Relaxed structures from a DFT study of these cases, among others:
- the reaction Al(CH3)2* + F* + CH4(g) → Al(CH3)3* + HF(g) at a top Al atom (originally bonded to 3 O and 3 F) on fluorinated α-Al2O3(0001), with 15.3 F per nm²
- gaseous Al(CH3)3
- the reaction Al(CH3)2* + F* + Al(CH3)3(g) → Al(CH3)3* + AlF(CH3)2(g) at a top Al atom (originally bonded to 3 O and 3 F) on fluorinated α-Al2O3(0001), with 15.3 F per nm²
- the reaction Al* + 3 F* + 2 Al(CH3)3(g) → Al vacancy + 3 AlF(CH3)2(g) at a top Al atom (originally bonded to 3 O and 3 F) on fluorinated α-Al2O3(0001), with 15.3 F per nm²
- a top Al atom (originally bonded to 3 O and 3 F) carrying 2 CH3 (the surface has 2 F fewer) on fluorinated α-Al2O3(0001), with 15.3 F per nm²
- a top Al atom (originally bonded to 3 O and 3 F) carrying 3 CH3 (the surface has 3 F fewer) on fluorinated α-Al2O3(0001), with 15.3 F per nm²
- the reaction Al(CH3)3* → Al vacancy + Al(CH3)3(g) at a top Al atom (originally bonded to 3 O and 3 F) on fluorinated α-Al2O3(0001), with 15.3 F per nm²
- the reaction Al* + 3 F* → Al vacancy + AlF3(g) at a top Al atom (originally bonded to 3 O and 3 F) on fluorinated α-Al2O3(0001), with 15.3 F per nm²

They can include metastable forms and reference structures, such as a clean host or a free molecule. Learned potentials proposed many of the starting structures, and made any amorphous part.

A slab (Al42C3F39H9O42), relaxed in r2SCAN+rVV10 with the first 28 atoms held:
135
Lattice="12.5758 0 0 -6.2879 10.891 0 0 0 25" pbc="T T F"
F 10.91 0.639 6
F 1.387 1.123 6.001
F 3.873 1.349 6.001
F 6.419 2.195 6.001
F 9.472 2.679 6
F -0.618 2.905 6
F 1.928 3.751 6
F 4.981 4.235 6
F 7.466 4.461 6
F -2.563 5.307 6
F 0.489 5.791 6
F 2.975 6.017 6
F 5.521 6.863 6
F -4.002 7.347 6
F -1.516 7.573 6
F 1.03 8.419 6.001
F 4.082 8.903 6
F 6.568 9.129 6
F -3.462 9.975 6
F -0.409 10.459 6
F 2.077 10.684 6
Al 5.391 1.038 6.824
Al 0.899 2.593 6.824
Al 8.984 4.149 6.824
Al 4.492 5.705 6.824
Al 0.001 7.261 6.824
Al -4.491 8.817 6.824
Al 3.594 10.373 6.824
Al 6.288 3.63 7.144
Al 1.798 5.186 7.148
Al -2.693 6.741 7.147
Al 0.898 9.854 7.147
Al 2.672 0.511 7.163
Al 10.8 2.058 7.162
Al 5.395 8.323 7.162
O 9.574 0.933 8.043
O 2.31 2.13 8.046
O 6.98 7.826 8.047
O 4.278 0.075 8.072
O 6.768 0.553 8.069
O -0.198 1.633 8.085
O 5.121 2.484 8.063
O 7.866 3.194 8.062
O 10.371 3.666 8.072
O 0.631 4.047 8.063
O 3.385 4.755 8.069
O 5.879 5.219 8.068
O 8.715 5.585 8.07
O -1.109 6.296 8.074
O 1.39 6.781 8.073
O 4.219 7.15 8.076
O -3.097 8.319 8.064
O -0.278 8.703 8.073
O 2.467 9.413 8.061
O 4.974 9.899 8.087
O -4.772 10.245 8.087
Al 8.073 1.561 8.867
Al 3.603 3.121 8.868
Al -0.886 4.658 8.874
Al 7.192 6.214 8.864
Al 2.694 7.792 8.87
Al -1.806 9.329 8.872
Al 0 -0.001 9.133
Al 5.401 1.036 9.41
Al 0.919 2.574 9.405
Al 8.979 4.155 9.409
Al 4.491 5.701 9.417
Al 0.001 7.258 9.433
Al -4.512 8.805 9.403
Al 3.592 10.404 9.4
O 8.337 0.116 10.236
O 11.125 0.506 10.21
O 1.161 0.998 10.221
O 3.896 1.684 10.225
O 6.691 2.039 10.243
O 9.17 2.53 10.224
O -0.601 3.208 10.229
O 2.219 3.609 10.237
O 4.709 4.078 10.246
O 7.46 4.773 10.241
O 5.806 6.692 10.249
O 8.305 7.162 10.246
O 3.799 8.773 10.23
O 6.585 9.379 10.227
O -3.204 9.804 10.227
O -2.282 5.109 10.272
O 0.221 5.627 10.259
O 2.997 6.358 10.264
O -1.52 7.882 10.256
O 1.301 8.266 10.258
O -0.718 10.309 10.27
Al 2.672 0.564 10.986
Al 10.752 2.023 10.995
Al 5.423 8.328 10.989
Al 6.282 3.623 11.16
Al 1.818 5.199 11.166
Al -2.683 6.71 11.166
Al 0.875 9.863 11.168
Al 8.091 1.551 11.471
Al 3.58 3.104 11.475
Al -0.869 4.614 11.48
Al 7.196 6.209 11.46
Al 2.715 7.815 11.475
Al -1.846 9.334 11.477
F 7.059 0.414 12.325
F 9.642 1.239 12.267
F 2.525 1.909 12.266
F 5.097 2.79 12.312
F 7.603 3.021 12.309
F -1.722 3.301 12.328
F 0.655 4.359 12.319
F 3.121 4.569 12.324
F 6.159 5.076 12.314
F 8.687 5.899 12.329
F -1.4 6.058 12.339
F 1.732 6.639 12.336
F 4.293 7.676 12.29
F 6.713 7.725 12.338
F -2.832 8.138 12.307
F -0.332 9.07 12.337
F 2.192 9.266 12.32
F -2.556 10.733 12.319
H 4.927 10.196 12.596
H 0.25 0.015 12.715
C 5.788 10.328 13.267
H 11.674 0.107 14.04
Al 6.5 8.745 14.231
H -3.611 9.585 14.422
H 5.313 6.517 14.722
H -3.727 7.878 14.842
C -4.246 8.839 14.904
H 4.208 7.843 15.03
C 5.252 7.534 15.124
H -4.283 9.095 15.969
H 5.475 7.457 16.192

A slab (Al42C3F39H9O42), relaxed in r2SCAN+rVV10 with the first 28 atoms held:
135
Lattice="12.5758 0 0 -6.2879 10.891 0 0 0 25" pbc="T T F"
F 10.91 0.639 6
F 1.387 1.123 6.001
F 3.873 1.349 6.001
F 6.419 2.195 6.001
F 9.472 2.679 6
F -0.618 2.905 6
F 1.928 3.751 6
F 4.981 4.235 6
F 7.466 4.461 6
F -2.563 5.307 6
F 0.489 5.791 6
F 2.975 6.017 6
F 5.521 6.863 6
F -4.002 7.347 6
F -1.516 7.573 6
F 1.03 8.419 6.001
F 4.082 8.903 6
F 6.568 9.129 6
F -3.462 9.975 6
F -0.409 10.459 6
F 2.077 10.684 6
Al 5.391 1.038 6.824
Al 0.899 2.593 6.824
Al 8.984 4.149 6.824
Al 4.492 5.705 6.824
Al 0.001 7.261 6.824
Al -4.491 8.817 6.824
Al 3.594 10.373 6.824
Al 6.289 3.63 7.144
Al 1.797 5.188 7.147
Al -2.694 6.742 7.146
Al 0.9 9.855 7.148
Al 2.672 0.51 7.163
Al 10.799 2.058 7.163
Al 5.395 8.323 7.162
O 9.577 0.935 8.046
O 2.309 2.131 8.047
O 6.982 7.824 8.043
O 4.275 0.078 8.077
O 6.766 0.554 8.069
O -0.198 1.635 8.087
O 5.117 2.481 8.068
O 7.865 3.193 8.062
O 10.373 3.667 8.072
O 0.633 4.049 8.064
O 3.383 4.754 8.07
O 5.878 5.214 8.062
O 8.715 5.584 8.068
O -1.109 6.298 8.073
O 1.392 6.782 8.074
O 4.216 7.148 8.071
O -3.096 8.321 8.062
O -0.278 8.703 8.073
O 2.468 9.414 8.062
O 4.973 9.902 8.085
O -4.77 10.249 8.088
Al 8.072 1.559 8.868
Al 3.599 3.12 8.864
Al -0.887 4.662 8.872
Al 7.189 6.21 8.867
Al 2.699 7.794 8.873
Al -1.805 9.328 8.871
Al 0.002 0.001 9.134
Al 5.393 1.039 9.419
Al 0.92 2.58 9.404
Al 8.98 4.159 9.409
Al 4.49 5.697 9.409
Al 0.004 7.262 9.433
Al -4.516 8.8 9.4
Al 3.601 10.4 9.405
O 8.342 0.117 10.236
O 11.132 0.507 10.222
O 1.162 1.013 10.228
O 6.691 2.038 10.247
O 9.17 2.532 10.224
O -0.599 3.215 10.227
O 2.223 3.611 10.247
O 4.714 4.073 10.241
O 7.466 4.775 10.243
O 5.801 6.675 10.224
O 8.309 7.162 10.236
O 3.812 8.766 10.228
O 6.575 9.381 10.207
O -3.209 9.795 10.234
O 3.876 1.679 10.252
O -2.279 5.115 10.269
O 0.224 5.634 10.257
O 3.006 6.36 10.272
O -1.519 7.884 10.259
O 1.307 8.268 10.258
O -0.714 10.306 10.263
Al 2.65 0.529 10.998
Al 10.751 2.034 10.984
Al 5.45 8.298 10.993
Al 6.299 3.628 11.16
Al 1.821 5.212 11.166
Al -2.689 6.717 11.168
Al 0.879 9.865 11.164
Al 8.1 1.548 11.475
Al 3.604 3.127 11.46
Al -0.87 4.626 11.477
Al 7.19 6.23 11.471
Al 2.729 7.83 11.48
Al -1.834 9.335 11.475
F 7.061 0.417 12.323
F 9.662 1.232 12.265
F 2.532 1.956 12.344
F 5.103 2.797 12.315
F 7.613 3.018 12.312
F -1.731 3.314 12.317
F 0.658 4.369 12.308
F 3.127 4.574 12.327
F 6.161 5.073 12.31
F 8.69 5.907 12.325
F -1.399 6.069 12.337
F 1.743 6.649 12.339
F 4.292 7.747 12.327
F 6.684 7.73 12.266
F -2.828 8.157 12.322
F -0.322 9.068 12.334
F 2.19 9.278 12.318
F -2.49 10.775 12.29
H -4.966 10.063 12.535
H 12.459 0.169 12.712
C -5.506 10.717 13.236
H 6.731 10.005 14
Al 1.759 1.254 14.214
H -0.254 2.909 14.407
H 4.275 1.385 14.729
H 1.257 3.7 14.842
C 0.711 2.754 14.892
H -2.583 10.645 15.031
C 3.431 0.809 15.123
H 0.507 2.578 15.954
H 3.372 1.038 16.191

A slab (Al42C3F39H9O42), relaxed in r2SCAN+rVV10 with the first 28 atoms held:
135
Lattice="12.5758 0 0 -6.2879 10.891 0 0 0 25" pbc="T T F"
F 10.91 0.639 6
F 1.387 1.123 6.001
F 3.873 1.349 6.001
F 6.419 2.195 6.001
F 9.472 2.679 6
F -0.618 2.905 6
F 1.928 3.751 6
F 4.981 4.235 6
F 7.466 4.461 6
F -2.563 5.307 6
F 0.489 5.791 6
F 2.975 6.017 6
F 5.521 6.863 6
F -4.002 7.347 6
F -1.516 7.573 6
F 1.03 8.419 6.001
F 4.082 8.903 6
F 6.568 9.129 6
F -3.462 9.975 6
F -0.409 10.459 6
F 2.077 10.684 6
Al 5.391 1.038 6.824
Al 0.899 2.593 6.824
Al 8.984 4.149 6.824
Al 4.492 5.705 6.824
Al 0.001 7.261 6.824
Al -4.491 8.817 6.824
Al 3.594 10.373 6.824
Al 6.287 3.628 7.144
Al 1.798 5.184 7.146
Al -2.691 6.743 7.148
Al 0.897 9.856 7.146
Al 2.672 0.511 7.167
Al 10.8 2.059 7.161
Al 5.396 8.324 7.16
O 9.577 0.936 8.047
O 2.306 2.132 8.042
O 6.981 7.826 8.047
O 4.276 0.075 8.073
O 6.766 0.554 8.065
O -0.201 1.634 8.086
O 5.118 2.481 8.066
O 7.866 3.196 8.063
O 10.371 3.668 8.072
O 0.632 4.049 8.061
O 3.387 4.75 8.069
O 5.88 5.216 8.064
O 8.717 5.588 8.072
O -1.109 6.296 8.075
O 1.391 6.778 8.071
O 4.22 7.148 8.074
O -3.097 8.322 8.07
O -0.278 8.7 8.071
O 2.467 9.415 8.056
O 4.975 9.903 8.087
O -4.77 10.245 8.093
Al 8.065 1.56 8.865
Al 3.598 3.109 8.874
Al -0.883 4.659 8.872
Al 7.192 6.213 8.86
Al 2.693 7.793 8.861
Al -1.802 9.333 8.875
Al 0.008 0.007 9.137
Al 5.382 1.038 9.424
Al 0.927 2.575 9.406
Al 8.983 4.158 9.41
Al 4.486 5.684 9.407
Al 0.001 7.258 9.43
Al -4.502 8.816 9.41
Al 3.597 10.41 9.394
O 8.345 0.118 10.233
O 11.132 0.499 10.228
O 1.162 1.009 10.221
O 3.874 1.675 10.242
O 6.693 2.036 10.245
O 9.172 2.532 10.225
O -0.6 3.214 10.224
O 2.222 3.615 10.235
O 4.717 4.072 10.244
O 7.468 4.775 10.245
O 5.808 6.671 10.235
O 3.793 8.768 10.205
O 6.571 9.37 10.22
O -0.699 10.3 10.25
O -2.281 5.115 10.276
O 0.224 5.63 10.26
O 3.003 6.357 10.263
O 8.303 7.172 10.257
O -1.517 7.884 10.257
O 1.306 8.264 10.251
O -3.204 9.807 10.26
Al 5.405 8.292 10.922
Al 10.753 2.033 10.981
Al 2.618 0.546 11.103
Al 6.292 3.621 11.16
Al 1.825 5.198 11.164
Al -2.678 6.723 11.172
Al 0.887 9.864 11.156
Al 8.101 1.548 11.473
Al 3.595 3.104 11.468
Al -0.866 4.622 11.479
Al 7.201 6.211 11.463
Al 2.711 7.817 11.465
Al -1.815 9.35 11.472
F 7.07 0.41 12.322
F 9.663 1.231 12.264
F 2.547 1.956 12.305
F 5.112 2.801 12.316
F 7.617 3.02 12.31
F -1.717 3.303 12.324
F 0.658 4.362 12.319
F 3.134 4.578 12.314
F 6.169 5.079 12.318
F 8.692 5.919 12.335
F -1.396 6.064 12.342
F 1.739 6.642 12.336
F 4.299 7.708 12.268
F 6.671 7.725 12.339
F -2.807 8.164 12.323
F -0.299 9.051 12.32
F 2.207 9.272 12.307
H -4.619 9.902 12.278
F -2.373 10.801 12.308
H 0.307 0.097 12.691
C -5.155 10.401 13.094
H 1.795 0.147 13.678
Al 6.824 8.831 14.175
H 4.307 9.521 14.236
H -3.424 7.816 14.754
C 4.992 8.925 14.845
H 7.863 6.65 15.02
H 4.537 7.941 14.985
C -4.453 7.711 15.099
H 5.014 9.397 15.835
H -4.463 7.942 16.169

A slab (Al42C3F39H9O42), relaxed in r2SCAN+rVV10 with the first 28 atoms held:
135
Lattice="12.5758 0 0 -6.2879 10.891 0 0 0 25" pbc="T T F"
F 10.91 0.639 6
F 1.387 1.123 6.001
F 3.873 1.349 6.001
F 6.419 2.195 6.001
F 9.472 2.679 6
F -0.618 2.905 6
F 1.928 3.751 6
F 4.981 4.235 6
F 7.466 4.461 6
F -2.563 5.307 6
F 0.489 5.791 6
F 2.975 6.017 6
F 5.521 6.863 6
F -4.002 7.347 6
F -1.516 7.573 6
F 1.03 8.419 6.001
F 4.082 8.903 6
F 6.568 9.129 6
F -3.462 9.975 6
F -0.409 10.459 6
F 2.077 10.684 6
Al 5.391 1.038 6.824
Al 0.899 2.593 6.824
Al 8.984 4.149 6.824
Al 4.492 5.705 6.824
Al 0.001 7.261 6.824
Al -4.491 8.817 6.824
Al 3.594 10.373 6.824
Al 6.286 3.629 7.146
Al 1.799 5.183 7.145
Al -2.693 6.744 7.148
Al 0.896 9.857 7.146
Al 2.673 0.513 7.168
Al 10.8 2.059 7.16
Al 5.399 8.324 7.162
O 9.577 0.936 8.048
O 2.308 2.135 8.037
O 6.982 7.824 8.05
O 4.276 0.077 8.074
O 6.767 0.554 8.064
O -0.204 1.636 8.082
O 5.118 2.481 8.068
O 7.864 3.198 8.065
O 10.37 3.668 8.071
O 0.632 4.05 8.06
O 3.386 4.749 8.069
O 5.879 5.218 8.067
O 8.717 5.589 8.074
O -1.109 6.295 8.074
O 1.39 6.778 8.07
O 4.219 7.149 8.074
O -3.095 8.323 8.07
O -0.278 8.7 8.071
O 2.468 9.414 8.058
O 4.975 9.903 8.089
O -4.768 10.244 8.092
Al 8.064 1.56 8.862
Al 3.596 3.105 8.877
Al -0.885 4.656 8.867
Al 7.194 6.21 8.874
Al 2.693 7.792 8.857
Al -1.803 9.336 8.874
Al 0.012 0.012 9.138
Al 5.376 1.041 9.429
Al 0.929 2.577 9.4
Al 8.975 4.164 9.413
Al 4.482 5.68 9.403
Al 0.002 7.256 9.428
Al -4.498 8.821 9.412
Al 3.601 10.408 9.394
O 8.349 0.12 10.233
O 11.133 0.498 10.233
O 1.165 1.02 10.204
O 6.694 2.04 10.246
O 9.172 2.536 10.224
O -0.6 3.216 10.22
O 2.222 3.614 10.236
O 4.716 4.072 10.243
O 7.467 4.794 10.249
O 5.799 6.673 10.236
O 1.308 8.264 10.248
O 3.796 8.766 10.215
O 6.571 9.369 10.216
O -0.688 10.298 10.244
O 3.867 1.669 10.252
O -2.278 5.114 10.274
O 0.226 5.629 10.259
O 2.999 6.354 10.26
O 8.306 7.184 10.265
O -1.513 7.88 10.259
O -3.193 9.803 10.266
Al 5.41 8.282 10.919
Al 10.753 2.035 10.974
Al 2.588 0.522 11.135
Al 6.298 3.639 11.156
Al 1.827 5.192 11.16
Al -2.676 6.716 11.161
Al 0.895 9.868 11.151
Al 8.096 1.555 11.467
Al 3.6 3.093 11.467
Al -0.862 4.619 11.472
Al 7.172 6.28 11.501
Al 2.702 7.809 11.457
Al -1.799 9.357 11.464
F 7.077 0.411 12.323
F 9.657 1.237 12.264
F 2.559 1.964 12.332
F 5.12 2.807 12.316
F 7.62 3.025 12.311
F -1.707 3.298 12.326
F 0.659 4.356 12.32
F 3.137 4.575 12.313
F 6.164 5.079 12.32
F 8.698 5.914 12.33
F -1.395 6.055 12.344
F 1.73 6.637 12.334
F 4.272 7.677 12.285
F -2.767 8.159 12.344
F -0.283 9.047 12.316
F 2.214 9.269 12.307
F -2.319 10.804 12.315
F -4.762 10.591 12.433
C 6.77 7.912 12.785
H 7.817 8.22 12.84
H 6.119 8.798 12.805
H 6.473 7.339 13.667
H 4.889 10.628 13.674
Al -5.188 10.057 14.034
C 5.624 10.721 14.479
H 11.964 0.897 14.723
H -3.031 8.882 14.769
C -3.694 9.644 15.181
H -3.088 10.543 15.33
H 5.204 10.219 15.355
H -4.021 9.307 16.167
